Relaxed structures from a DFT study of the aqueous cleavage of the Si-O bond of Si(OH)3-OSO2OH (a cluster model of SiO2 in sulfuric acid) by acid hydrolysis with H3O⁺; 3 further explicit waters

They can include metastable forms and fragments. Learned potentials proposed many of the starting structures.

The reactants' complex (13 H, 11 O, 1 S and 1 Si atoms, charge +1, singlet), relaxed in B3LYP-D4 in a continuum of water:
26
pbc="F F F"
O 3.512 1.862 0.287
S 2.183 1.351 0.079
O 1.313 2.257 -0.679
O 2.141 -0.023 -0.428
O 1.528 1.29 1.541
Si 0.45 0.237 2.26
O -0.815 0.044 1.247
O 1.08 -1.23 2.526
O 0.059 0.932 3.67
O 0.329 -1.404 -1.694
O -1.339 0.225 -2.906
O -1.215 -2.372 0.162
O -1.22 1.694 -0.756
H 1.004 -0.825 -1.212
H -1.037 -0.87 0.92
H 1.786 -1.355 3.178
H -0.181 1.87 3.719
H -0.251 -1.851 -0.99
H -1.36 1.15 -1.602
H -0.28 -0.797 -2.226
H -1.018 0.68 -3.704
H -2.19 -0.177 -3.152
H -2.109 -2.61 -0.135
H -0.886 -3.137 0.663
H -0.256 2.011 -0.79
H -1.228 1.05 0.023

The products' complex (13 H, 11 O, 1 S and 1 Si atoms, charge +1, singlet), relaxed in B3LYP-D4 in a continuum of water:
26
pbc="F F F"
O 0.284 -3.503 -2.627
S 0.137 -2.367 -1.751
O 1.354 -2.03 -0.998
O -0.937 -2.836 -0.68
O -0.428 -1.19 -2.43
Si -1.035 0.105 2.034
O -1.778 0.203 3.468
O -1.828 0.887 0.829
O 0.495 0.699 2.029
O 2.157 0.178 0.055
O -0.934 -1.469 1.612
O -0.848 1.194 -1.598
O 1.587 2.169 -1.544
H -0.949 -2.252 0.133
H -1.902 1.048 3.927
H -2.795 0.821 0.758
H 0.692 1.575 2.4
H 1.563 0.359 0.849
H 2.016 0.948 -0.586
H 1.817 -0.673 -0.391
H -0.576 -2.118 2.239
H -0.678 0.236 -1.91
H -1.215 1.138 -0.662
H 0.051 1.656 -1.569
H 2.012 2.17 -2.419
H 1.74 3.053 -1.17

An intermediate (13 H, 11 O, 1 S and 1 Si atoms, charge +1, singlet), relaxed in B3LYP-D4 in a continuum of water:
26
pbc="F F F"
O 2.619 -0.615 -1.131
S 1.321 -0.291 -1.714
O 1.31 0.961 -2.458
O 0.782 -1.405 -2.519
O 0.315 -0.086 -0.537
Si 0.164 -0.686 1.095
O -0.933 -1.86 0.653
O -0.463 0.762 1.602
O 1.714 -1.102 1.392
O -1.105 2.867 0.256
O 0.656 3.353 -1.388
O -0.086 -1.28 3.028
O -1.416 -2.427 -1.774
H -1.331 -2.225 -0.766
H -1.249 -2.495 1.314
H -0.653 0.885 2.544
H 2.313 -0.994 0.622
H -0.321 3.083 -0.47
H -0.864 2.018 0.762
H -1.936 2.699 -0.225
H 1.435 3.74 -0.955
H 0.958 2.492 -1.777
H -0.97 -1.442 3.403
H 0.498 -1.988 3.349
H -2.192 -1.948 -2.121
H -0.565 -2.016 -2.186
